Relaxed structures from a DFT study of these cases:
- a 2-atom Ni cluster on α-cristobalite SiO2(101) with 4.9 F per nm²
- a single Ni adatom on α-cristobalite SiO2(101) with 4.9 F per nm²
- a 3-atom Ni cluster on α-cristobalite SiO2(101) with 4.9 F per nm²
- a 4-atom Ni cluster on α-cristobalite SiO2(101) with 4.9 F per nm²
- a 5-atom Ni cluster on α-cristobalite SiO2(101) with 4.9 F per nm²
- a 6-atom Ni cluster on α-cristobalite SiO2(101) with 4.9 F per nm²

They can include metastable forms and reference structures, such as a clean host or a free molecule. Learned potentials proposed many of the starting structures, and made any amorphous part.

A slab (F8H8Ni3O56Si32, net moment 2 μB), relaxed in r2SCAN+rVV10 with the first 40 atoms held:
107
Lattice="12.8567 0 0 -2.0524 12.6918 0 0 0 26.7" pbc="T T F"
H 7.08 2.814 2
H 3.353 5.987 2
H -0.375 9.16 2
H 8.755 12.333 2
H 1.73 0.184 2.474
H 10.859 3.357 2.474
H 7.132 6.53 2.474
H 3.405 9.703 2.474
O 5.86 1.102 3.332
O 2.133 4.275 3.332
O 11.262 7.448 3.332
O 7.535 10.621 3.332
Si 6.589 2.542 3.355
Si 2.862 5.715 3.355
Si -0.866 8.888 3.355
Si 8.264 12.061 3.355
Si 2.254 0.294 3.843
O 9.267 0.518 3.774
Si 11.383 3.467 3.843
O 5.539 3.691 3.774
Si 7.656 6.64 3.843
O 1.812 6.864 3.774
Si 3.929 9.813 3.843
O 10.941 10.037 3.774
O 0 2.816 3.898
O 9.129 5.989 3.898
O 5.402 9.162 3.898
O 1.675 12.335 3.898
Si 5.232 0.017 4.345
O 2.383 1.84 4.29
Si 1.505 3.19 4.345
O 11.512 5.013 4.29
Si 10.634 6.363 4.345
O 7.785 8.186 4.29
Si 6.907 9.536 4.345
O 4.058 11.359 4.29
O 7.806 2.578 4.414
O 4.078 5.75 4.414
O 0.351 8.923 4.414
O 9.48 12.096 4.414
Si 9.102 1.72 4.841
Si 5.374 4.889 4.849
Si 1.65 8.064 4.844
Si 10.78 11.24 4.845
O 10.407 2.672 4.865
O 6.678 5.847 4.862
O 2.952 9.021 4.864
O -0.773 12.191 4.865
O 5.263 0.664 5.812
O 1.545 3.806 5.837
O 10.673 6.99 5.833
O 6.921 10.18 5.834
O 8.891 1.128 6.328
O 5.18 4.296 6.334
O 1.459 7.473 6.332
O 10.587 10.654 6.336
Si 4.753 0.427 7.317
O 9.411 5.263 7.326
Si 10.148 6.697 7.328
O 5.697 8.449 7.337
Si 6.434 9.88 7.34
O 0.358 2.125 7.438
Si 1.091 3.566 7.369
O 2.026 11.652 7.401
O 11.059 0.645 7.747
O 3.711 1.562 7.716
Si 9.584 1.278 7.78
Si 5.797 4.442 7.819
O 0.012 4.71 7.754
Si 2.095 7.626 7.811
O 9.094 7.84 7.758
O -0.138 10.173 7.83
Si -1.628 10.795 7.814
O 5.381 11 7.849
O 7.277 3.779 7.86
O 3.567 6.97 7.859
O 9.684 2.821 8.234
O 5.98 6.004 8.214
O 2.25 9.181 8.221
O 6.067 0.504 8.264
Si 12.527 0.991 8.335
Si 8.779 4.148 8.297
Si 5.072 7.322 8.3
Si 1.358 10.512 8.31
O -1.515 12.331 8.284
O 2.336 3.676 8.377
O 11.371 6.746 8.377
O 7.681 9.936 8.36
O 8.663 0.461 8.833
Si -0.172 5.915 8.802
O 1.116 6.878 8.845
Si 8.963 9.064 8.796
O 10.288 9.97 8.829
Si 5.251 12.315 8.755
O 4.826 3.714 8.868
Si 3.405 2.572 8.976
F 2.173 1.619 9.723
F 12.332 1.471 9.818
F 8.791 4.698 9.771
F 5.089 7.875 9.774
F 1.339 11 9.81
F -0.386 5.351 10.25
F 8.727 8.514 10.244
F 4.896 11.906 10.269
Ni 4.937 2.634 10.459
Ni 5.364 0.519 11.114
Ni 3.385 1.289 11.353

A slab (F8H8Ni3O56Si32, net moment 2 μB), relaxed in r2SCAN+rVV10 with the first 40 atoms held:
107
Lattice="12.8567 0 0 -2.0524 12.6918 0 0 0 26.7" pbc="T T F"
H 7.08 2.814 2
H 3.353 5.987 2
H -0.375 9.16 2
H 8.755 12.333 2
H 1.73 0.184 2.474
H 10.859 3.357 2.474
H 7.132 6.53 2.474
H 3.405 9.703 2.474
O 5.86 1.102 3.332
O 2.133 4.275 3.332
O 11.262 7.448 3.332
O 7.535 10.621 3.332
Si 6.589 2.542 3.355
Si 2.862 5.715 3.355
Si -0.866 8.888 3.355
Si 8.264 12.061 3.355
Si 2.254 0.294 3.843
O 9.267 0.518 3.774
Si 11.383 3.467 3.843
O 5.539 3.691 3.774
Si 7.656 6.64 3.843
O 1.812 6.864 3.774
Si 3.929 9.813 3.843
O 10.941 10.037 3.774
O 0 2.816 3.898
O 9.129 5.989 3.898
O 5.402 9.162 3.898
O 1.675 12.335 3.898
Si 5.232 0.017 4.345
O 2.383 1.84 4.29
Si 1.505 3.19 4.345
O 11.512 5.013 4.29
Si 10.634 6.363 4.345
O 7.785 8.186 4.29
Si 6.907 9.536 4.345
O 4.058 11.359 4.29
O 7.806 2.578 4.414
O 4.078 5.75 4.414
O 0.351 8.923 4.414
O 9.48 12.096 4.414
Si 9.104 1.719 4.849
Si 5.375 4.894 4.843
Si 1.647 8.063 4.849
Si 10.779 11.238 4.843
O 10.41 2.671 4.866
O 6.68 5.845 4.868
O 2.952 9.019 4.864
O -0.775 12.195 4.866
O 5.276 0.663 5.826
O 1.599 3.784 5.849
O 10.643 6.983 5.834
O 6.917 10.157 5.839
O 8.909 1.13 6.339
O 5.146 4.311 6.33
O 1.434 7.476 6.33
O 10.574 10.652 6.329
Si 4.666 0.417 7.293
O 0.074 2.256 7.318
Si 0.914 3.639 7.296
Si 10.1 6.794 7.348
O 5.522 8.522 7.342
Si 6.32 9.929 7.32
O 1.806 11.715 7.282
O 9.289 5.39 7.411
O 0.064 4.943 7.609
O 3.641 1.617 7.652
O 9.072 8.008 7.674
O 5.3 11.129 7.683
Si 5.742 4.51 7.818
Si 1.976 7.694 7.836
Si -1.712 10.88 7.825
Si 9.452 1.34 7.85
O 7.202 3.846 7.909
O 10.919 0.679 8.009
O 3.432 6.991 7.978
O -0.254 10.208 7.969
O 2.198 9.273 8.145
O -1.552 12.461 8.147
O 9.583 2.896 8.231
O 5.861 6.067 8.219
Si 12.443 1.083 8.309
Si 4.95 7.389 8.335
Si 1.276 10.577 8.293
O 5.833 0.435 8.405
Si 8.708 4.238 8.365
O 11.3 6.865 8.401
O 7.511 9.961 8.408
O 2.066 3.518 8.492
O 8.436 0.583 8.847
Si 3.485 2.748 8.778
O 4.718 3.761 8.829
Si 8.865 9.164 8.776
O 10.112 10.184 8.845
Si 5.113 12.296 8.782
O 0.906 7.092 8.869
Si -0.427 5.796 8.954
F 11.398 4.681 9.564
F -0.233 1.616 9.787
F 5.029 7.935 9.809
F 1.396 11.134 9.762
F 8.635 4.729 9.856
F 3.304 2.096 10.2
F 8.697 8.535 10.204
F 4.918 11.665 10.205
Ni 1.291 4.081 10.305
Ni 0.924 6.267 10.567
Ni 0.77 4.861 12.278

A slab (F8H8Ni3O56Si32, net moment 2 μB), relaxed in r2SCAN+rVV10 with the first 40 atoms held:
107
Lattice="12.8567 0 0 -2.0524 12.6918 0 0 0 26.7" pbc="T T F"
H 7.08 2.814 2
H 3.353 5.987 2
H -0.375 9.16 2
H 8.755 12.333 2
H 1.73 0.184 2.474
H 10.859 3.357 2.474
H 7.132 6.53 2.474
H 3.405 9.703 2.474
O 5.86 1.102 3.332
O 2.133 4.275 3.332
O 11.262 7.448 3.332
O 7.535 10.621 3.332
Si 6.589 2.542 3.355
Si 2.862 5.715 3.355
Si -0.866 8.888 3.355
Si 8.264 12.061 3.355
Si 2.254 0.294 3.843
O 9.267 0.518 3.774
Si 11.383 3.467 3.843
O 5.539 3.691 3.774
Si 7.656 6.64 3.843
O 1.812 6.864 3.774
Si 3.929 9.813 3.843
O 10.941 10.037 3.774
O 0 2.816 3.898
O 9.129 5.989 3.898
O 5.402 9.162 3.898
O 1.675 12.335 3.898
Si 5.232 0.017 4.345
O 2.383 1.84 4.29
Si 1.505 3.19 4.345
O 11.512 5.013 4.29
Si 10.634 6.363 4.345
O 7.785 8.186 4.29
Si 6.907 9.536 4.345
O 4.058 11.359 4.29
O 7.806 2.578 4.414
O 4.078 5.75 4.414
O 0.351 8.923 4.414
O 9.48 12.096 4.414
Si 9.104 1.718 4.847
Si 5.375 4.894 4.842
Si 1.647 8.065 4.839
Si 10.78 11.239 4.843
O 10.408 2.675 4.864
O 6.685 5.837 4.862
O 2.945 9.024 4.862
O -0.776 12.198 4.863
O 5.283 0.652 5.831
O 1.557 3.833 5.827
O 10.658 6.995 5.834
O 6.936 10.149 5.835
O 8.918 1.141 6.343
O 5.193 4.276 6.327
O 1.418 7.474 6.324
O 10.606 10.649 6.332
Si 4.771 0.463 7.345
Si 1.009 3.605 7.32
Si 6.396 9.936 7.35
O 0.232 2.198 7.358
O 9.41 5.37 7.447
Si 10.149 6.801 7.35
O 1.899 11.77 7.424
O 5.572 8.579 7.456
O 3.665 7.007 7.62
O 3.811 1.71 7.72
O 0.006 4.808 7.713
Si 2.226 7.678 7.714
O 5.416 11.182 7.697
Si 9.549 1.325 7.821
Si 5.861 4.574 7.765
O 9.137 7.973 7.769
Si -1.62 10.847 7.808
O 11.016 0.655 7.887
O 7.283 3.814 7.888
O -0.151 10.18 7.886
O 6.088 6.117 8.082
O 2.29 9.248 8.098
O 9.708 2.888 8.201
O -1.46 12.418 8.169
Si 12.521 1.029 8.307
Si 8.785 4.196 8.347
Si 1.36 10.54 8.306
O 5.986 0.506 8.401
O 2.218 3.649 8.389
O 11.428 6.883 8.353
O 7.664 10.048 8.358
Si 5.091 7.385 8.511
Si -0.136 6.029 8.744
Si 3.56 2.87 8.796
O 1.222 6.941 8.831
Si 8.941 9.192 8.816
Si 5.237 12.333 8.796
O 8.577 0.603 8.881
O 4.811 3.929 8.886
O 10.255 10.129 8.853
F 12.568 1.541 9.794
F 8.778 4.659 9.849
F 6.175 8.054 9.777
F 1.412 10.956 9.823
Ni 4.278 5.525 10.095
F 3.405 2.273 10.236
F -0.269 5.489 10.219
F 5.009 11.706 10.218
F 8.789 8.634 10.27
Ni 2.408 6.654 10.486
Ni 4.381 7.705 10.547

A slab (F8H8Ni3O56Si32, net moment 2 μB), relaxed in r2SCAN+rVV10 with the first 40 atoms held:
107
Lattice="12.8567 0 0 -2.0524 12.6918 0 0 0 26.7" pbc="T T F"
H 7.08 2.814 2
H 3.353 5.987 2
H -0.375 9.16 2
H 8.755 12.333 2
H 1.73 0.184 2.474
H 10.859 3.357 2.474
H 7.132 6.53 2.474
H 3.405 9.703 2.474
O 5.86 1.102 3.332
O 2.133 4.275 3.332
O 11.262 7.448 3.332
O 7.535 10.621 3.332
Si 6.589 2.542 3.355
Si 2.862 5.715 3.355
Si -0.866 8.888 3.355
Si 8.264 12.061 3.355
Si 2.254 0.294 3.843
O 9.267 0.518 3.774
Si 11.383 3.467 3.843
O 5.539 3.691 3.774
Si 7.656 6.64 3.843
O 1.812 6.864 3.774
Si 3.929 9.813 3.843
O 10.941 10.037 3.774
O 0 2.816 3.898
O 9.129 5.989 3.898
O 5.402 9.162 3.898
O 1.675 12.335 3.898
Si 5.232 0.017 4.345
O 2.383 1.84 4.29
Si 1.505 3.19 4.345
O 11.512 5.013 4.29
Si 10.634 6.363 4.345
O 7.785 8.186 4.29
Si 6.907 9.536 4.345
O 4.058 11.359 4.29
O 7.806 2.578 4.414
O 4.078 5.75 4.414
O 0.351 8.923 4.414
O 9.48 12.096 4.414
Si 9.103 1.722 4.845
Si 5.379 4.892 4.84
Si 1.649 8.068 4.841
O 10.402 2.681 4.865
O 6.68 5.849 4.87
O 2.956 9.019 4.868
Si 10.778 11.239 4.853
O -0.766 12.182 4.856
O 5.284 0.645 5.834
O 10.641 6.976 5.84
O 6.935 10.159 5.836
O 1.546 3.797 5.853
O 8.847 1.188 6.345
O 5.204 4.282 6.327
O 1.454 7.467 6.325
O 10.59 10.623 6.325
O 0.167 1.981 7.18
Si 4.762 0.327 7.322
Si 0.878 3.398 7.278
Si 10.109 6.712 7.335
Si 6.431 9.889 7.343
O 2.018 11.565 7.319
O 9.362 5.267 7.365
O 5.705 8.443 7.368
O 11.011 0.539 7.694
O 3.685 1.458 7.743
O -0.113 4.624 7.716
Si 9.581 1.219 7.786
Si 5.788 4.423 7.823
O 3.568 6.949 7.847
Si 2.086 7.59 7.805
O 9.076 7.859 7.781
O -0.159 10.139 7.838
Si -1.626 10.843 7.803
O 5.378 11.037 7.77
O 7.256 3.74 7.948
O -1.445 12.386 8.168
O 9.727 2.814 8.288
Si 8.765 4.138 8.338
O 5.948 5.968 8.258
Si 5.065 7.316 8.317
O 2.205 9.125 8.282
Si 1.334 10.482 8.3
O 5.973 0.417 8.385
O 2.069 3.409 8.444
O 11.357 6.739 8.359
O 7.66 9.955 8.38
Si 12.437 0.965 8.509
Si -0.209 5.866 8.749
O 8.578 0.516 8.839
Si 3.482 2.671 8.763
O 4.737 3.67 8.799
O 1.13 6.746 8.794
Si 8.965 9.111 8.807
O 10.288 10.007 8.818
Si 5.227 12.262 8.809
Ni 11.477 2.837 9.409
F 8.83 4.662 9.821
F 5.056 7.844 9.798
F 1.362 11.07 9.761
Ni 0.777 2.406 9.911
F 9.755 12.633 9.974
F 3.249 2.134 10.239
F -0.439 5.324 10.213
F 8.743 8.548 10.255
F 5.01 11.705 10.259
Ni 12.008 1.458 11.103

A slab (F8H8Ni3O56Si32, net moment 2 μB), relaxed in r2SCAN+rVV10 with the first 40 atoms held:
107
Lattice="12.8567 0 0 -2.0524 12.6918 0 0 0 26.7" pbc="T T F"
H 7.08 2.814 2
H 3.353 5.987 2
H -0.375 9.16 2
H 8.755 12.333 2
H 1.73 0.184 2.474
H 10.859 3.357 2.474
H 7.132 6.53 2.474
H 3.405 9.703 2.474
O 5.86 1.102 3.332
O 2.133 4.275 3.332
O 11.262 7.448 3.332
O 7.535 10.621 3.332
Si 6.589 2.542 3.355
Si 2.862 5.715 3.355
Si -0.866 8.888 3.355
Si 8.264 12.061 3.355
Si 2.254 0.294 3.843
O 9.267 0.518 3.774
Si 11.383 3.467 3.843
O 5.539 3.691 3.774
Si 7.656 6.64 3.843
O 1.812 6.864 3.774
Si 3.929 9.813 3.843
O 10.941 10.037 3.774
O 0 2.816 3.898
O 9.129 5.989 3.898
O 5.402 9.162 3.898
O 1.675 12.335 3.898
Si 5.232 0.017 4.345
O 2.383 1.84 4.29
Si 1.505 3.19 4.345
O 11.512 5.013 4.29
Si 10.634 6.363 4.345
O 7.785 8.186 4.29
Si 6.907 9.536 4.345
O 4.058 11.359 4.29
O 7.806 2.578 4.414
O 4.078 5.75 4.414
O 0.351 8.923 4.414
O 9.48 12.096 4.414
Si 9.106 1.724 4.843
Si 1.649 8.065 4.845
O 10.406 2.68 4.866
Si 5.378 4.888 4.851
O 6.679 5.847 4.869
O 2.954 9.019 4.867
Si 10.777 11.238 4.851
O -0.77 12.185 4.859
O 5.267 0.643 5.837
O 1.53 3.887 5.798
O 10.639 6.974 5.843
O 6.932 10.15 5.84
O 5.224 4.27 6.344
O 1.456 7.465 6.332
O 10.58 10.623 6.323
O 8.878 1.198 6.35
O 0.383 1.98 7.14
Si 4.803 0.301 7.342
Si 0.99 3.457 7.254
Si 10.136 6.683 7.345
O 2.092 11.523 7.35
O 9.433 5.216 7.363
O 5.758 8.385 7.371
Si 6.46 9.845 7.353
O 11.098 0.573 7.629
Si 9.636 1.201 7.78
O 3.698 1.39 7.813
Si 5.829 4.375 7.842
O -0.113 4.537 7.766
O 3.586 6.937 7.829
Si 2.095 7.554 7.813
O 9.089 7.796 7.832
O -0.133 10.147 7.785
Si -1.624 10.79 7.799
O 5.394 10.969 7.809
O 7.315 3.724 7.934
O -1.49 12.327 8.227
O 9.781 2.774 8.34
O 2.261 3.583 8.261
Si 8.822 4.105 8.346
O 5.944 5.917 8.299
O 11.402 6.708 8.35
Si 5.082 7.28 8.322
O 2.186 9.08 8.325
Si 1.35 10.456 8.305
O 6.054 0.41 8.352
Si 12.552 1.037 8.351
O 7.707 9.921 8.362
Si 3.497 2.683 8.736
O 8.665 0.439 8.811
O 4.842 3.555 8.84
Si -0.192 5.81 8.761
O 1.159 6.671 8.793
Si 8.984 9.07 8.845
O 10.341 9.917 8.813
Si 5.282 12.228 8.813
Ni 11.53 2.625 9.563
F 8.881 4.645 9.824
F 5.052 7.825 9.795
F 1.324 11.054 9.762
Ni 0.718 1.857 10.199
F 3.029 2.181 10.19
F -0.454 5.231 10.208
F 8.748 8.517 10.289
F 5.032 11.728 10.275
Ni 11.739 0.679 10.653
F 8.939 11.787 10.695

A slab (F8H8Ni3O56Si32, net moment 2 μB), relaxed in PBEsol with the first 40 atoms held:
107
Lattice="12.8567 0 0 -2.0524 12.6918 0 0 0 26.7" pbc="T T F"
H 7.08 2.814 2
H 3.353 5.987 2
H -0.375 9.16 2
H 8.755 12.333 2
H 1.73 0.184 2.474
H 10.859 3.357 2.474
H 7.132 6.53 2.474
H 3.405 9.703 2.474
O 5.86 1.102 3.332
O 2.133 4.275 3.332
O 11.262 7.448 3.332
O 7.535 10.621 3.332
Si 6.589 2.542 3.355
Si 2.862 5.715 3.355
Si -0.866 8.888 3.355
Si 8.264 12.061 3.355
Si 2.254 0.294 3.843
O 9.267 0.518 3.774
Si 11.383 3.467 3.843
O 5.539 3.691 3.774
Si 7.656 6.64 3.843
O 1.812 6.864 3.774
Si 3.929 9.813 3.843
O 10.941 10.037 3.774
O 0 2.816 3.898
O 9.129 5.989 3.898
O 5.402 9.162 3.898
O 1.675 12.335 3.898
Si 5.232 0.017 4.345
O 2.383 1.84 4.29
Si 1.505 3.19 4.345
O 11.512 5.013 4.29
Si 10.634 6.363 4.345
O 7.785 8.186 4.29
Si 6.907 9.536 4.345
O 4.058 11.359 4.29
O 7.806 2.578 4.414
O 4.078 5.75 4.414
O 0.351 8.923 4.414
O 9.48 12.096 4.414
Si 9.107 1.717 4.859
O 10.415 2.676 4.882
Si 5.378 4.893 4.855
O 6.693 5.838 4.88
Si 1.65 8.064 4.857
O 2.951 9.026 4.879
Si 10.782 11.238 4.855
O -0.769 12.199 4.881
O 5.28 0.644 5.845
O 1.556 3.825 5.84
O 10.656 6.99 5.845
O 6.935 10.142 5.848
O 8.916 1.143 6.364
O 5.192 4.279 6.351
O 1.42 7.486 6.356
O 10.603 10.653 6.354
Si 1.008 3.605 7.342
Si 4.774 0.464 7.368
O 0.227 2.196 7.399
Si 10.141 6.803 7.367
Si 6.399 9.94 7.374
O 9.397 5.371 7.478
O 5.569 8.581 7.496
O 1.894 11.772 7.469
O 3.669 7.001 7.65
O 3.811 1.722 7.734
O -0.003 4.814 7.724
O 5.416 11.193 7.716
Si 5.866 4.58 7.796
Si 2.227 7.683 7.762
O 9.126 7.985 7.777
Si -1.619 10.851 7.838
O 11.016 0.639 7.921
Si 9.551 1.329 7.85
O 7.282 3.799 7.929
O -0.153 10.166 7.917
O 6.113 6.128 8.114
O 9.726 2.894 8.24
O 2.301 9.254 8.167
O -1.444 12.421 8.216
O 5.988 0.525 8.433
Si 12.519 1.027 8.361
O 2.218 3.664 8.421
Si 8.784 4.196 8.395
O 11.416 6.896 8.382
O 7.667 10.067 8.39
Si 1.353 10.544 8.365
Si 5.09 7.381 8.554
Si 3.557 2.869 8.833
Si -0.157 6.02 8.78
Si 8.941 9.193 8.847
Si 5.238 12.339 8.832
O 8.581 0.615 8.927
O 4.82 3.929 8.934
O 1.201 6.947 8.877
O 10.26 10.133 8.898
F 6.168 8.076 9.833
F 12.557 1.533 9.858
F 8.782 4.654 9.907
F 1.382 10.966 9.889
Ni 4.284 5.484 10.113
F 3.398 2.256 10.274
F -0.315 5.465 10.253
F 8.79 8.623 10.306
F 5.005 11.714 10.263
Ni 2.451 6.63 10.412
Ni 4.406 7.646 10.603

A slab (F8H8Ni3O56Si32, net moment 2 μB), relaxed in rev-vdW-DF2 with the first 40 atoms held:
107
Lattice="12.8567 0 0 -2.0524 12.6918 0 0 0 26.7" pbc="T T F"
H 7.08 2.814 2
H 3.353 5.987 2
H -0.375 9.16 2
H 8.755 12.333 2
H 1.73 0.184 2.474
H 10.859 3.357 2.474
H 7.132 6.53 2.474
H 3.405 9.703 2.474
O 5.86 1.102 3.332
O 2.133 4.275 3.332
O 11.262 7.448 3.332
O 7.535 10.621 3.332
Si 6.589 2.542 3.355
Si 2.862 5.715 3.355
Si -0.866 8.888 3.355
Si 8.264 12.061 3.355
Si 2.254 0.294 3.843
O 9.267 0.518 3.774
Si 11.383 3.467 3.843
O 5.539 3.691 3.774
Si 7.656 6.64 3.843
O 1.812 6.864 3.774
Si 3.929 9.813 3.843
O 10.941 10.037 3.774
O 0 2.816 3.898
O 9.129 5.989 3.898
O 5.402 9.162 3.898
O 1.675 12.335 3.898
Si 5.232 0.017 4.345
O 2.383 1.84 4.29
Si 1.505 3.19 4.345
O 11.512 5.013 4.29
Si 10.634 6.363 4.345
O 7.785 8.186 4.29
Si 6.907 9.536 4.345
O 4.058 11.359 4.29
O 7.806 2.578 4.414
O 4.078 5.75 4.414
O 0.351 8.923 4.414
O 9.48 12.096 4.414
Si 9.105 1.715 4.866
O 10.416 2.676 4.891
Si 5.376 4.889 4.862
O 6.693 5.838 4.89
Si 1.648 8.061 4.862
O 2.954 9.025 4.889
Si 10.781 11.235 4.861
O -0.767 12.198 4.891
O 5.288 0.661 5.842
O 1.559 3.841 5.838
O 10.653 7.006 5.844
O 6.935 10.156 5.848
O 8.909 1.127 6.369
O 5.175 4.258 6.353
O 1.413 7.466 6.357
O 10.591 10.637 6.356
O 0.217 2.171 7.346
Si 0.987 3.595 7.329
Si 4.752 0.445 7.354
O 9.378 5.35 7.429
Si 10.117 6.795 7.359
Si 6.383 9.934 7.367
O 1.908 11.723 7.406
O 5.563 8.557 7.461
O 3.749 1.675 7.723
O -0.042 4.792 7.716
O 3.654 6.96 7.688
O 5.378 11.173 7.718
Si 5.842 4.537 7.809
Si 2.207 7.645 7.774
O 9.086 7.965 7.78
Si -1.622 10.826 7.84
O 11.011 0.612 7.931
Si 9.544 1.307 7.859
O 7.271 3.764 7.929
O -0.153 10.135 7.907
O 6.083 6.087 8.139
O 9.725 2.877 8.244
O 2.3 9.218 8.185
O -1.439 12.402 8.214
Si 12.523 1.014 8.339
Si 1.358 10.522 8.342
O 5.953 0.512 8.441
O 2.186 3.646 8.427
Si 8.778 4.184 8.375
O 11.383 6.879 8.392
O 7.645 10.062 8.397
Si 5.096 7.374 8.548
Si 3.52 2.828 8.827
Si -0.186 5.996 8.785
Si 5.207 12.324 8.838
O 8.559 0.593 8.929
O 4.795 3.874 8.936
O 1.185 6.906 8.886
Si 8.919 9.18 8.855
O 10.25 10.11 8.898
F 12.582 1.56 9.828
F 6.2 8.066 9.804
F 8.783 4.683 9.88
F 1.395 10.999 9.855
F 3.351 2.209 10.272
F -0.356 5.42 10.253
Ni 4.271 5.432 10.261
F 8.778 8.612 10.321
F 4.974 11.685 10.269
Ni 2.438 6.611 10.532
Ni 4.427 7.641 10.615

A slab (F8H8Ni3O56Si32, net moment 2 μB), relaxed in PBEsol with the first 40 atoms held:
107
Lattice="12.8567 0 0 -2.0524 12.6918 0 0 0 26.7" pbc="T T F"
H 7.08 2.814 2
H 3.353 5.987 2
H -0.375 9.16 2
H 8.755 12.333 2
H 1.73 0.184 2.474
H 10.859 3.357 2.474
H 7.132 6.53 2.474
H 3.405 9.703 2.474
O 5.86 1.102 3.332
O 2.133 4.275 3.332
O 11.262 7.448 3.332
O 7.535 10.621 3.332
Si 6.589 2.542 3.355
Si 2.862 5.715 3.355
Si -0.866 8.888 3.355
Si 8.264 12.061 3.355
Si 2.254 0.294 3.843
O 9.267 0.518 3.774
Si 11.383 3.467 3.843
O 5.539 3.691 3.774
Si 7.656 6.64 3.843
O 1.812 6.864 3.774
Si 3.929 9.813 3.843
O 10.941 10.037 3.774
O 0 2.816 3.898
O 9.129 5.989 3.898
O 5.402 9.162 3.898
O 1.675 12.335 3.898
Si 5.232 0.017 4.345
O 2.383 1.84 4.29
Si 1.505 3.19 4.345
O 11.512 5.013 4.29
Si 10.634 6.363 4.345
O 7.785 8.186 4.29
Si 6.907 9.536 4.345
O 4.058 11.359 4.29
O 7.806 2.578 4.414
O 4.078 5.75 4.414
O 0.351 8.923 4.414
O 9.48 12.096 4.414
Si 9.106 1.722 4.858
O 10.409 2.682 4.881
Si 5.382 4.892 4.851
O 6.686 5.851 4.886
Si 1.652 8.067 4.853
O 2.962 9.02 4.884
Si 10.781 11.238 4.866
O -0.76 12.184 4.873
O 5.282 0.636 5.847
O 6.933 10.151 5.849
O 1.544 3.786 5.868
O 10.641 6.971 5.851
O 5.202 4.287 6.347
O 1.455 7.472 6.347
O 8.849 1.2 6.371
O 10.592 10.63 6.35
O 0.158 1.963 7.18
Si 4.765 0.328 7.347
Si 0.866 3.39 7.3
O 9.357 5.272 7.405
Si 10.112 6.718 7.357
O 5.696 8.448 7.415
Si 6.431 9.894 7.367
O 2.019 11.562 7.369
O 11.009 0.516 7.729
O -0.119 4.639 7.715
Si 9.584 1.223 7.822
O 3.679 1.466 7.758
Si 2.086 7.591 7.836
O 9.072 7.871 7.795
Si -1.626 10.852 7.838
O 5.376 11.053 7.785
Si 5.789 4.43 7.85
O 3.568 6.935 7.883
O -0.16 10.133 7.879
O 7.255 3.729 7.98
O -1.433 12.396 8.221
O 9.739 2.824 8.337
O 5.964 5.975 8.301
O 2.215 9.125 8.332
O 5.975 0.441 8.418
Si 8.759 4.149 8.391
O 11.359 6.757 8.391
Si 5.061 7.317 8.372
O 7.66 9.973 8.413
Si 1.333 10.481 8.36
Si 12.436 0.979 8.536
O 2.065 3.421 8.48
Si 3.486 2.67 8.8
O 4.738 3.682 8.838
Si -0.212 5.864 8.779
O 1.133 6.746 8.837
Si 8.964 9.115 8.84
Si 5.226 12.27 8.844
O 8.578 0.532 8.888
O 10.289 10.016 8.864
Ni 11.451 2.835 9.408
F 1.356 11.057 9.833
Ni 0.78 2.479 9.862
F 8.806 4.668 9.884
F 5.045 7.831 9.865
F 9.761 12.639 10.049
F 3.265 2.136 10.285
F -0.444 5.325 10.253
F 8.736 8.543 10.293
F 5.002 11.705 10.299
Ni 12.082 1.497 11.073
